Relaxed structures from a DFT study of one H2 molecule in amorphous SiO2

They can include metastable forms, forms that only their symmetry keeps from distorting, and reference structures, such as a clean host or a free molecule. Many lattices were held, and may come from another functional. Learned potentials proposed many of the starting structures, and made any amorphous part.

A cell of the film with one added H2 (2 H, 72 O and 36 Si atoms), relaxed in r2SCAN+rVV10:
110
Lattice="11.3752 -0.1831 0.0838 -0.1831 11.777 0.3769 0.0838 0.3769 11.9592" pbc="T T T"
O 2.425 0.165 0.291
Si 6.569 1.873 0.272
Si 2.939 10.491 0.494
Si 1.817 1.61 0.701
O 10.866 10.836 0.672
O 5.273 1.676 1.222
O 7.76 2.437 1.185
Si 3.938 5.631 1.32
O 0.379 1.682 1.429
O 4.558 4.176 1.624
O 2.807 2.272 1.788
Si 9.66 5.685 1.758
O 5.014 6.67 1.905
O 3.505 9.967 1.896
O 2.485 5.826 1.983
O 9.083 9.689 2.019
Si 4.332 2.658 2.106
O 11.229 5.522 2.124
Si 10.566 10.303 2.181
O 8.82 4.463 2.399
O 9.109 7.053 2.362
O 6.837 8.426 2.469
Si 8.329 2.942 2.599
O 0.231 9.344 2.579
Si 8.425 8.432 2.759
Si 10.979 1.268 2.905
O 9.544 1.957 2.926
Si 1.189 5.859 2.94
Si 5.664 7.502 3.097
O 10.615 11.438 3.343
Si 3.728 9.775 3.463
O 4.655 2.545 3.691
O 7.246 2.821 3.799
O 1.168 7.241 3.789
O 4.534 8.416 3.781
O 1.301 4.609 3.971
Si 0.921 8.831 3.959
O 4.619 11.011 4.001
O 0.409 2.095 4.069
O 6.286 6.554 4.249
O 2.301 9.646 4.201
O 8.748 8.637 4.319
Si 5.943 2.382 4.67
Si 0.407 3.548 4.798
O 10.276 3.972 5.001
O 7.089 10.503 5.058
O 5.989 0.87 5.236
O 0.005 9.145 5.233
O 8.595 6.024 5.348
Si 5.602 11.089 5.289
Si 7.105 6.62 5.643
Si 8.038 9.319 5.587
O 5.856 3.277 6.015
Si 9.428 4.836 6.069
O 0.981 3.335 6.29
O 7.167 8.12 6.256
O 4.962 10.136 6.428
O 9.199 9.826 6.575
Si 10.752 9.383 6.735
O 8.333 3.878 6.783
O 6.406 5.7 6.765
Si 6.747 4.138 7.052
O 10.452 5.485 7.132
O 2.705 11.085 7.162
O 0.113 10.841 7.295
O 2.968 8.462 7.386
Si 3.751 9.896 7.452
Si 0.655 2.577 7.662
O 10.853 8.097 7.7
O 1.562 1.257 7.809
O 10.465 1.889 7.866
O 1.341 6.468 8.041
Si 11.106 6.563 8.136
Si 1.404 11.436 8.055
O 6.477 3.861 8.609
Si 2.525 7.434 8.579
H 8.009 8.379 8.835
O 0.924 3.562 8.921
O 4.318 9.992 8.94
O 3.859 6.697 9.127
Si 9.968 1.245 9.271
O 8.384 0.935 9.364
O 1.608 10.746 9.504
O 10.383 6.426 9.572
H 8.189 8.355 9.557
O 1.838 8.175 9.855
O 10.571 11.636 9.957
Si 6.881 4.476 10.058
O 6.47 10.702 10.136
O 8.493 4.699 10.2
O 6.121 5.895 10.281
Si 5.068 9.945 10.343
Si 0.393 3.369 10.448
O 10.477 2.192 10.488
Si 4.799 6.819 10.452
Si 1.249 9.517 10.495
Si 9.84 5.453 10.736
O 5.219 8.372 10.742
Si 7.526 11.682 10.827
O 11.015 9.277 10.854
O 6.36 3.361 11.101
O 11.124 4.53 11.123
Si 10.281 10.677 11.237
O 1.659 2.853 11.312
O 8.676 10.682 11.393
O 4.26 10.847 11.418
O 7.044 0.812 11.607
O 3.92 6.266 11.694
O 1.953 9.783 11.919
O 9.493 6.193 12.123

A cell of the film with one added H2 (2 H, 72 O and 36 Si atoms), relaxed in r2SCAN+rVV10:
110
Lattice="11.3752 -0.1831 0.0838 -0.1831 11.777 0.3769 0.0838 0.3769 11.9592" pbc="T T T"
O 2.449 0.183 0.262
Si 6.571 1.871 0.271
Si 2.952 10.502 0.482
Si 1.837 1.618 0.7
O 10.859 10.839 0.684
O 5.284 1.677 1.233
O 7.77 2.434 1.173
Si 3.936 5.633 1.314
O 0.4 1.666 1.426
O 4.556 4.178 1.619
Si 9.656 5.697 1.75
O 2.819 2.265 1.803
O 5.013 6.67 1.902
O 3.5 9.976 1.889
O 2.48 5.829 1.973
O 9.061 9.713 2.04
Si 4.342 2.661 2.113
O 11.222 5.52 2.124
Si 10.55 10.315 2.193
O 9.116 7.074 2.343
O 8.797 4.485 2.387
O 6.83 8.424 2.484
Si 8.337 2.954 2.583
O 0.211 9.351 2.582
Si 8.418 8.438 2.766
Si 10.994 1.278 2.902
O 9.576 1.998 2.893
Si 1.187 5.864 2.934
Si 5.652 7.498 3.101
O 10.603 11.451 3.353
Si 3.719 9.775 3.456
O 4.671 2.558 3.697
O 7.262 2.807 3.787
O 1.164 7.248 3.779
O 4.514 8.41 3.774
O 1.304 4.618 3.97
Si 0.912 8.836 3.956
O 4.62 11.003 3.995
O 0.424 2.103 4.067
O 2.291 9.654 4.191
O 6.262 6.546 4.255
O 8.748 8.621 4.327
Si 5.963 2.373 4.667
Si 0.412 3.556 4.796
O 10.279 3.975 4.995
O 7.087 10.483 5.055
O 5.994 0.857 5.222
O 0.001 9.148 5.234
H 8.898 0.866 5.299
O 8.577 6.01 5.329
Si 5.601 11.077 5.282
Si 7.091 6.607 5.643
Si 8.033 9.3 5.595
H 9.191 1.127 5.932
O 5.891 3.255 6.019
Si 9.433 4.845 6.06
O 0.982 3.347 6.291
O 7.159 8.104 6.262
O 4.959 10.128 6.423
O 9.19 9.806 6.587
Si 10.752 9.395 6.735
O 8.357 3.888 6.803
O 6.404 5.683 6.768
Si 6.765 4.126 7.058
O 10.46 5.522 7.101
O 2.699 11.078 7.143
O 0.099 10.87 7.278
O 2.967 8.459 7.39
Si 3.747 9.894 7.447
Si 0.673 2.586 7.666
O 10.884 8.123 7.715
O 1.576 1.262 7.798
O 10.481 1.907 7.89
Si 1.402 11.441 8.037
O 1.337 6.465 8.057
Si 11.106 6.58 8.131
O 6.487 3.847 8.613
Si 2.525 7.432 8.586
O 0.956 3.566 8.925
O 4.316 10.006 8.934
O 3.861 6.693 9.123
Si 9.985 1.264 9.294
O 8.399 0.955 9.381
O 10.346 6.44 9.55
O 1.603 10.741 9.482
O 1.846 8.176 9.864
O 10.582 11.651 9.973
Si 6.884 4.469 10.06
O 6.485 10.704 10.116
O 8.496 4.686 10.209
O 6.129 5.893 10.271
Si 5.081 9.948 10.33
Si 4.808 6.818 10.444
O 10.504 2.209 10.507
Si 0.418 3.392 10.452
Si 1.251 9.523 10.487
Si 9.839 5.462 10.726
O 5.235 8.373 10.72
Si 7.532 11.686 10.824
O 11.019 9.284 10.856
O 6.352 3.361 11.105
O 11.143 4.562 11.098
Si 10.285 10.682 11.245
O 1.68 2.89 11.329
O 8.679 10.685 11.392
O 4.282 10.844 11.415
O 7.035 0.807 11.603
O 3.929 6.272 11.688
O 1.959 9.803 11.907
O 9.496 6.201 12.114

A cell of the film with one added H2 (2 H, 72 O and 36 Si atoms), relaxed in r2SCAN+rVV10:
110
Lattice="11.3752 -0.1831 0.0838 -0.1831 11.777 0.3769 0.0838 0.3769 11.9592" pbc="T T T"
O 2.444 0.179 0.27
Si 6.571 1.871 0.261
Si 2.959 10.503 0.481
Si 1.827 1.617 0.693
O 10.871 10.847 0.67
O 5.277 1.674 1.214
O 7.768 2.419 1.176
Si 3.95 5.629 1.317
O 0.389 1.676 1.422
O 4.568 4.174 1.623
O 2.813 2.275 1.784
Si 9.668 5.68 1.752
O 5.027 6.665 1.904
O 3.526 9.984 1.883
O 2.495 5.827 1.976
O 9.093 9.682 2.011
Si 4.34 2.655 2.104
O 11.238 5.512 2.115
Si 10.573 10.303 2.174
O 8.824 4.455 2.382
O 9.122 7.046 2.365
O 6.85 8.421 2.462
Si 8.336 2.933 2.588
O 0.24 9.343 2.564
Si 8.437 8.426 2.755
Si 10.989 1.265 2.898
O 9.556 1.956 2.918
Si 1.198 5.857 2.931
Si 5.675 7.501 3.094
O 10.62 11.434 3.339
Si 3.741 9.78 3.45
O 4.665 2.537 3.688
O 7.255 2.812 3.789
O 1.172 7.24 3.779
O 4.545 8.419 3.768
Si 0.931 8.832 3.945
O 1.311 4.607 3.962
O 4.63 11.013 3.998
O 0.421 2.093 4.062
O 6.294 6.555 4.25
O 2.312 9.646 4.181
O 8.758 8.634 4.315
Si 5.955 2.374 4.666
Si 0.42 3.546 4.789
O 10.288 3.967 4.995
O 7.097 10.495 5.053
O 6 0.864 5.239
O 0.018 9.156 5.219
O 8.603 6.016 5.341
Si 5.61 11.084 5.286
Si 7.116 6.616 5.642
Si 8.048 9.314 5.585
O 5.872 3.268 6.012
Si 9.439 4.83 6.064
O 0.999 3.336 6.279
O 7.185 8.113 6.259
O 4.971 10.128 6.423
O 9.21 9.831 6.566
Si 10.764 9.388 6.721
O 8.346 3.872 6.78
O 6.416 5.692 6.76
Si 6.76 4.131 7.048
O 10.462 5.481 7.126
O 2.714 11.076 7.15
O 0.121 10.844 7.289
O 2.968 8.454 7.377
Si 3.757 9.885 7.444
Si 0.673 2.578 7.651
O 10.865 8.098 7.681
O 1.579 1.257 7.793
O 10.481 1.895 7.856
Si 1.417 11.436 8.043
O 1.34 6.465 8.056
Si 11.106 6.567 8.129
H 4.944 1.222 8.553
O 6.492 3.86 8.606
Si 2.527 7.434 8.581
H 4.322 1.419 8.915
O 0.947 3.56 8.91
O 4.322 9.972 8.933
O 3.864 6.701 9.127
O 8.393 0.944 9.348
Si 9.978 1.259 9.262
O 1.62 10.755 9.497
O 10.356 6.45 9.556
O 1.844 8.184 9.854
O 10.581 11.651 9.954
Si 6.889 4.478 10.053
O 6.488 10.694 10.112
O 8.501 4.697 10.2
O 6.133 5.901 10.267
Si 5.081 9.943 10.331
Si 0.405 3.383 10.434
Si 4.811 6.822 10.448
O 10.483 2.212 10.476
Si 1.26 9.528 10.49
Si 9.844 5.465 10.725
O 5.237 8.373 10.738
O 11.026 9.291 10.849
Si 7.532 11.687 10.808
O 6.362 3.372 11.102
O 11.143 4.555 11.091
Si 10.289 10.69 11.232
O 1.664 2.868 11.309
O 8.684 10.696 11.382
O 4.279 10.852 11.402
O 7.035 0.815 11.581
O 3.935 6.265 11.691
O 1.968 9.796 11.912
O 9.503 6.197 12.117

A cell of the film with one added H2 (2 H, 72 O and 36 Si atoms), relaxed in r2SCAN+rVV10:
110
Lattice="11.3752 -0.1831 0.0838 -0.1831 11.777 0.3769 0.0838 0.3769 11.9592" pbc="T T T"
O 2.436 0.183 0.276
Si 6.568 1.876 0.269
Si 2.949 10.506 0.489
Si 1.819 1.62 0.7
O 10.875 10.846 0.676
O 5.275 1.679 1.222
O 7.764 2.43 1.182
Si 3.941 5.633 1.321
O 0.384 1.68 1.433
O 4.562 4.179 1.626
O 2.808 2.278 1.791
Si 9.66 5.682 1.756
O 5.019 6.671 1.907
O 3.506 9.986 1.895
O 2.488 5.83 1.985
O 9.093 9.684 2.014
Si 4.334 2.66 2.108
O 11.231 5.521 2.111
Si 10.573 10.302 2.18
O 8.823 4.458 2.397
O 9.113 7.049 2.366
O 6.844 8.427 2.459
Si 8.332 2.937 2.597
O 0.239 9.343 2.573
Si 8.43 8.431 2.756
Si 10.981 1.264 2.907
O 9.547 1.954 2.926
Si 1.187 5.859 2.934
Si 5.67 7.507 3.094
O 10.618 11.433 3.346
Si 3.73 9.782 3.461
O 4.657 2.546 3.693
O 7.248 2.816 3.796
O 1.159 7.237 3.788
O 4.542 8.425 3.773
O 1.293 4.604 3.962
Si 0.923 8.829 3.956
O 4.615 11.019 4.006
O 0.408 2.09 4.075
O 2.305 9.639 4.199
O 6.293 6.566 4.251
O 8.747 8.64 4.317
Si 5.946 2.382 4.671
Si 0.405 3.546 4.796
O 10.274 3.967 5.005
O 7.087 10.504 5.053
O 5.99 0.872 5.242
O 0.006 9.154 5.226
O 8.6 6.024 5.346
Si 5.601 11.092 5.291
Si 7.113 6.627 5.645
Si 8.04 9.324 5.586
H 3.148 5.571 5.731
H 3.794 5.938 5.804
O 5.861 3.281 6.013
Si 9.43 4.837 6.072
O 0.989 3.346 6.287
O 7.178 8.124 6.263
O 4.966 10.133 6.428
O 9.202 9.843 6.566
Si 10.754 9.395 6.727
O 8.335 3.883 6.79
O 6.411 5.705 6.764
Si 6.748 4.141 7.052
O 10.455 5.489 7.131
O 2.71 11.088 7.153
O 0.116 10.85 7.291
O 2.968 8.467 7.392
Si 3.753 9.899 7.452
Si 0.666 2.584 7.659
O 10.849 8.108 7.691
O 1.571 1.263 7.798
O 10.474 1.902 7.866
Si 1.41 11.442 8.046
O 1.329 6.476 8.055
Si 11.095 6.576 8.135
O 6.472 3.864 8.608
Si 2.522 7.437 8.583
O 0.94 3.566 8.918
O 4.322 10.006 8.939
O 3.855 6.695 9.127
Si 9.974 1.262 9.271
O 8.39 0.945 9.361
O 1.615 10.753 9.496
O 10.348 6.454 9.563
O 1.843 8.183 9.861
O 10.583 11.657 9.963
Si 6.878 4.479 10.056
O 6.487 10.692 10.132
O 8.491 4.699 10.196
O 6.123 5.902 10.275
Si 5.075 9.95 10.341
Si 0.399 3.388 10.443
O 10.479 2.214 10.486
Si 4.799 6.821 10.45
Si 1.256 9.529 10.492
Si 9.832 5.466 10.728
O 5.219 8.376 10.735
Si 7.532 11.688 10.823
O 11.023 9.293 10.852
O 6.357 3.37 11.104
O 11.132 4.559 11.097
Si 10.291 10.694 11.239
O 1.656 2.875 11.32
O 8.687 10.699 11.395
O 4.275 10.855 11.417
O 7.036 0.817 11.596
O 3.924 6.269 11.695
O 1.962 9.799 11.915
O 9.484 6.192 12.122

A cell of the film with one added H2 (2 H, 72 O and 36 Si atoms), relaxed in r2SCAN+rVV10:
110
Lattice="11.3752 -0.1831 0.0838 -0.1831 11.777 0.3769 0.0838 0.3769 11.9592" pbc="T T T"
O 2.388 0.171 0.304
Si 6.503 1.872 0.275
Si 2.903 10.496 0.513
Si 1.766 1.613 0.71
O 10.849 10.844 0.684
O 5.202 1.656 1.214
O 7.666 2.478 1.196
Si 3.914 5.623 1.332
O 0.325 1.683 1.434
O 4.526 4.162 1.614
O 2.748 2.287 1.796
Si 9.644 5.661 1.786
O 5.015 6.642 1.905
O 3.466 9.975 1.915
O 2.476 5.831 2.023
O 9.098 9.648 2.017
Si 4.28 2.65 2.106
O 11.219 5.478 2.117
Si 10.564 10.294 2.19
O 8.797 4.447 2.432
O 9.134 7.028 2.427
O 6.848 8.391 2.447
Si 8.267 2.937 2.611
O 0.253 9.36 2.59
Si 8.427 8.41 2.775
Si 10.909 1.261 2.899
O 9.457 1.911 2.898
Si 1.162 5.843 2.955
Si 5.67 7.481 3.088
O 10.583 11.428 3.353
Si 3.72 9.755 3.473
O 4.615 2.547 3.688
O 7.202 2.816 3.825
O 1.105 7.223 3.804
O 4.546 8.403 3.764
O 1.273 4.596 3.989
Si 0.908 8.82 3.977
O 4.617 10.991 4.002
O 0.306 2.111 4.069
O 2.311 9.586 4.237
O 6.292 6.547 4.251
O 8.71 8.657 4.335
H 2.158 0.749 4.444
H 2.897 0.679 4.428
Si 5.889 2.384 4.684
Si 0.353 3.553 4.808
O 10.234 3.999 5.013
O 7.068 10.532 5.099
O -0.016 9.16 5.239
O 5.916 0.874 5.259
Si 5.568 11.089 5.31
O 8.582 6.059 5.404
Si 8.006 9.332 5.609
Si 7.079 6.636 5.663
O 5.793 3.287 6.023
Si 9.388 4.84 6.1
O 0.933 3.319 6.293
O 7.123 8.138 6.269
O 4.917 10.125 6.434
O 9.175 9.831 6.591
Si 10.724 9.374 6.745
O 8.276 3.874 6.774
O 6.363 5.71 6.769
Si 6.694 4.145 7.053
O 10.41 5.441 7.192
O 2.678 11.078 7.206
O 0.09 10.814 7.332
O 2.924 8.454 7.406
Si 3.718 9.882 7.472
Si 0.609 2.57 7.67
O 10.803 8.071 7.688
O 1.517 1.251 7.82
O 10.417 1.885 7.876
O 1.29 6.462 8.084
Si 1.374 11.43 8.088
Si 11.054 6.553 8.167
O 6.432 3.872 8.612
Si 2.48 7.431 8.604
O 0.881 3.557 8.926
O 4.299 9.973 8.955
O 3.815 6.694 9.147
Si 9.922 1.247 9.283
O 8.339 0.933 9.379
O 1.579 10.76 9.546
O 10.31 6.455 9.599
O 1.801 8.182 9.877
O 10.531 11.641 9.972
Si 6.831 4.472 10.066
O 8.442 4.697 10.222
O 6.443 10.686 10.163
O 6.077 5.893 10.297
Si 5.035 9.938 10.366
O 10.427 2.2 10.498
Si 0.346 3.374 10.452
Si 4.755 6.816 10.472
Si 1.215 9.522 10.523
Si 9.786 5.46 10.756
O 5.181 8.366 10.768
Si 7.49 11.681 10.85
O 10.98 9.283 10.873
O 6.296 3.346 11.09
O 11.081 4.543 11.115
O 1.607 2.855 11.32
Si 10.25 10.685 11.256
O 8.647 10.695 11.422
O 4.222 10.845 11.432
O 7.006 0.812 11.627
O 3.87 6.266 11.71
O 1.919 9.779 11.948
O 9.446 6.181 12.156

A cell of the film with one added H2 (2 H, 72 O and 36 Si atoms), relaxed in r2SCAN+rVV10:
110
Lattice="11.7281 0.0129 -0.0083 0.0129 11.4017 0.174 -0.0083 0.174 11.5722" pbc="T T T"
Si 3.394 1.829 0.234
Si 11.464 8.78 0.225
O 2.46 0.52 0.274
Si 2.354 10.307 0.257
O 3.638 5.278 0.408
Si 5.243 5.382 0.518
O 0.788 9.957 0.511
O 8.779 6.439 0.848
O 7.835 11.15 0.94
O 11.359 3.28 1.033
O 3.213 9.467 1.359
O 10.855 8.031 1.538
O 5.848 9.436 1.543
O 3.833 2.447 1.674
Si 9.358 7.492 1.935
Si 7.332 9.972 1.93
O 8.357 8.744 2.04
O 5.476 5.638 2.103
Si 4.47 9.841 2.306
Si 0.065 3.671 2.538
O 4.376 11.424 2.492
Si 4.5 1.516 2.825
O 1.6 3.258 2.781
O 11.643 5.273 2.894
O 6.082 1.772 3.058
O 8.701 1.377 3.335
O 9.479 6.689 3.338
O 7.174 10.671 3.385
O 10.816 2.855 3.492
Si 4.916 5.553 3.634
Si 7.237 0.801 3.689
O 3.835 4.368 3.788
O 4.458 9.284 3.808
Si 2.7 3.235 3.974
Si 10.807 6.058 4.04
O 3.548 1.841 4.096
Si 9.413 2.569 4.179
O 8.324 3.78 4.176
O 4.147 6.833 4.244
O 6.253 5.406 4.524
O 11.506 7.315 4.808
Si 4.107 8.257 4.991
O 10.494 4.991 5.234
H 0.561 0.525 5.251
O 7.028 0.794 5.284
O 1.82 3.372 5.318
Si 7.307 4.457 5.252
O 2.634 8.639 5.56
O 9.717 2.128 5.698
H 0.8 0.359 5.938
O 6.437 3.299 5.973
O 9.606 8.84 5.976
Si 10.922 7.915 6.211
O 5.111 8.336 6.267
O 8.171 5.273 6.361
Si 6.664 1.792 6.495
Si 9.764 5.284 6.671
Si 2.061 3.696 6.867
O 2.256 5.306 6.941
O 9.348 11.153 6.901
Si 9.365 1.307 7.044
O 0.403 8.677 6.956
Si 2.011 8.816 7.043
O 5.316 1.242 7.14
O 10.329 6.716 7.136
O 7.196 9.568 7.139
Si 8.813 9.666 7.125
O 3.383 2.984 7.409
O 7.895 1.776 7.55
Si 5.81 8.865 7.631
O 2.381 10.225 7.749
O 0.836 3.232 7.798
O 10.106 4.207 7.809
O 2.703 7.67 7.991
O 10.491 1.641 8.145
Si 4.369 2.009 8.194
Si 2.234 6.163 8.303
Si 11.108 3.107 8.444
O 4.871 9.904 8.472
O 9.308 9.146 8.584
O 6.141 7.636 8.659
O 0.71 6.239 8.839
O 3.556 0.798 8.899
Si 3.458 10.584 8.919
O 5.316 2.936 9.145
O 3.083 5.38 9.443
O 11.191 3.27 10.04
O 7.893 6.112 9.989
O 8.484 11.204 10.044
Si 6.823 7.339 10.102
Si 8.876 9.625 10.062
Si 0.265 6.409 10.376
O 2.9 10.069 10.356
O 10.432 6.171 10.455
O 7.619 8.705 10.559
O 7.321 2.037 10.708
Si 5.884 2.747 10.659
O 2.688 3.194 10.949
Si 2.625 4.816 10.909
O 0.567 7.903 10.894
O 10.145 9.494 11.033
Si 8.328 0.847 11.113
Si 9.026 5.74 11.083
O 4.859 1.627 11.241
O 1.143 5.36 11.245
O 5.766 6.835 11.23
Si 10.337 3.097 11.407
O 9.102 4.164 11.421
O 9.719 1.598 11.502
O 5.874 4.165 11.476

A cell of the film with one added H2 (2 H, 72 O and 36 Si atoms), relaxed in r2SCAN+rVV10:
110
Lattice="11.7281 0.0129 -0.0083 0.0129 11.4017 0.174 -0.0083 0.174 11.5722" pbc="T T T"
Si 3.389 1.824 0.229
Si 11.461 8.774 0.214
Si 2.352 10.302 0.249
O 2.455 0.514 0.27
O 3.632 5.274 0.403
Si 5.237 5.376 0.512
O 0.787 9.948 0.506
O 8.775 6.433 0.838
O 7.834 11.143 0.937
O 11.359 3.278 1.022
O 3.216 9.461 1.346
O 10.857 8.017 1.525
O 5.851 9.425 1.541
O 3.835 2.44 1.668
Si 9.359 7.484 1.925
Si 7.334 9.964 1.927
O 8.363 8.74 2.036
O 5.473 5.629 2.098
Si 4.471 9.832 2.298
Si 0.067 3.668 2.527
O 4.378 11.415 2.483
Si 4.5 1.507 2.818
O 1.602 3.254 2.77
O 11.65 5.271 2.886
O 6.082 1.764 3.056
O 8.705 1.367 3.325
O 9.479 6.678 3.327
O 7.175 10.664 3.382
O 10.814 2.857 3.478
Si 4.916 5.542 3.63
Si 7.24 0.794 3.683
O 3.835 4.357 3.787
O 4.449 9.275 3.8
Si 2.698 3.225 3.966
Si 10.808 6.052 4.03
O 3.543 1.828 4.088
Si 9.42 2.554 4.172
O 8.325 3.76 4.183
O 4.15 6.822 4.241
O 6.256 5.393 4.517
H 0.354 10.834 4.467
O 11.503 7.31 4.801
H 11.406 10.921 4.767
Si 4.103 8.248 4.985
O 10.495 4.984 5.224
O 7.039 0.791 5.279
O 1.816 3.358 5.311
Si 7.306 4.445 5.251
O 2.629 8.627 5.553
O 9.741 2.101 5.684
O 6.432 3.292 5.976
O 9.6 8.83 5.974
Si 10.918 7.907 6.204
O 5.107 8.332 6.261
O 8.172 5.262 6.358
Si 6.672 1.786 6.492
Si 9.766 5.275 6.662
Si 2.068 3.687 6.858
O 2.262 5.297 6.932
O 9.353 11.141 6.903
Si 9.376 1.297 7.038
O 0.399 8.667 6.953
Si 2.006 8.808 7.036
O 5.329 1.227 7.143
O 10.328 6.707 7.128
O 7.192 9.565 7.135
Si 8.808 9.656 7.124
O 3.395 2.976 7.387
O 7.909 1.778 7.54
Si 5.805 8.861 7.626
O 2.378 10.219 7.735
O 0.849 3.223 7.797
O 10.115 4.194 7.795
O 2.698 7.663 7.986
O 10.503 1.631 8.136
Si 4.373 2.001 8.183
Si 2.232 6.154 8.294
Si 11.117 3.098 8.437
O 4.866 9.899 8.466
O 9.3 9.134 8.583
O 6.137 7.633 8.653
O 0.706 6.224 8.827
O 3.551 0.795 8.885
Si 3.451 10.582 8.907
O 5.315 2.931 9.138
O 3.079 5.372 9.437
O 11.191 3.266 10.032
O 7.887 6.106 9.981
O 8.477 11.198 10.038
Si 6.818 7.334 10.097
Si 8.87 9.618 10.059
O 2.893 10.068 10.345
O 10.426 6.167 10.443
Si 0.259 6.406 10.361
O 7.613 8.698 10.558
O 7.315 2.03 10.706
Si 5.879 2.74 10.652
O 2.678 3.19 10.949
Si 2.619 4.812 10.904
O 0.559 7.904 10.87
O 10.139 9.493 11.031
Si 8.325 0.841 11.108
Si 9.022 5.734 11.073
O 4.85 1.621 11.23
O 1.138 5.363 11.238
O 5.761 6.828 11.225
Si 10.336 3.092 11.398
O 9.101 4.159 11.41
O 9.716 1.593 11.492
O 5.868 4.159 11.47

A cell of the film with one added H2 (2 H, 72 O and 36 Si atoms), relaxed in r2SCAN+rVV10:
110
Lattice="11.7281 0.0129 -0.0083 0.0129 11.4017 0.174 -0.0083 0.174 11.5722" pbc="T T T"
Si 3.401 1.813 0.217
Si 11.478 8.765 0.224
O 2.474 0.498 0.259
Si 2.374 10.282 0.256
O 3.644 5.264 0.384
Si 5.247 5.374 0.501
O 0.81 9.93 0.528
O 8.775 6.434 0.851
O 7.849 11.148 0.934
O 11.364 3.277 1.039
O 3.233 9.45 1.363
O 10.865 8.011 1.532
O 5.867 9.43 1.54
O 3.826 2.438 1.659
Si 9.366 7.485 1.934
Si 7.349 9.971 1.926
O 8.376 8.746 2.038
O 5.47 5.63 2.088
Si 4.49 9.834 2.305
Si 0.071 3.67 2.544
O 4.387 11.418 2.48
Si 4.507 1.513 2.805
O 1.605 3.254 2.784
O 11.651 5.272 2.901
O 6.09 1.776 3.024
O 8.704 1.389 3.332
O 9.484 6.686 3.339
O 7.188 10.675 3.377
O 10.818 2.863 3.502
Si 4.912 5.555 3.619
Si 7.238 0.808 3.672
O 3.837 4.365 3.788
O 4.484 9.287 3.811
Si 2.71 3.225 3.972
Si 10.812 6.059 4.043
O 3.565 1.835 4.084
Si 9.408 2.583 4.178
O 8.323 3.798 4.161
O 4.138 6.836 4.222
O 6.252 5.427 4.508
O 11.513 7.318 4.805
Si 4.117 8.254 4.983
Si 7.302 4.473 5.235
O 10.495 4.998 5.244
O 7.005 0.804 5.262
O 1.832 3.337 5.319
O 2.647 8.644 5.553
O 9.689 2.15 5.703
O 6.421 3.315 5.944
O 9.625 8.869 5.963
Si 10.928 7.929 6.203
O 8.161 5.288 6.349
O 5.121 8.315 6.26
Si 6.625 1.805 6.465
Si 9.752 5.305 6.672
Si 2.037 3.683 6.868
O 2.231 5.295 6.926
O 0.414 8.684 6.948
O 9.332 11.174 6.9
Si 9.318 1.328 7.044
Si 2.023 8.811 7.036
O 5.268 1.26 7.095
O 10.316 6.74 7.128
O 7.206 9.557 7.126
Si 8.82 9.677 7.117
O 7.841 1.78 7.537
O 3.342 2.982 7.458
Si 5.824 8.849 7.621
O 0.79 3.226 7.77
O 10.082 4.246 7.829
O 2.4 10.213 7.751
O 2.705 7.654 7.977
O 10.419 1.68 8.158
Si 4.356 2.001 8.196
Si 2.225 6.151 8.288
Si 11.074 3.128 8.446
O 4.89 9.89 8.464
O 6.158 7.623 8.648
O 9.325 9.155 8.572
O 0.704 6.232 8.832
O 3.575 0.776 8.912
Si 3.478 10.564 8.924
O 5.327 2.917 9.134
H 0.502 11.267 9.238
O 3.078 5.364 9.422
H 0.306 11.519 9.911
O 11.192 3.282 10.042
O 7.903 6.102 9.987
O 8.502 11.199 10.04
Si 6.836 7.332 10.094
Si 8.894 9.619 10.055
Si 0.271 6.4 10.372
O 2.933 10.035 10.361
O 10.437 6.169 10.468
O 7.636 8.697 10.547
Si 5.896 2.737 10.649
O 7.335 2.032 10.7
O 2.693 3.176 10.929
Si 2.629 4.798 10.89
O 0.581 7.893 10.888
O 10.16 9.483 11.032
Si 8.343 0.843 11.106
Si 9.03 5.734 11.088
O 4.872 1.619 11.237
O 1.149 5.345 11.234
O 5.774 6.83 11.22
Si 10.344 3.097 11.411
O 9.106 4.159 11.43
O 9.734 1.594 11.498
O 5.884 4.159 11.461
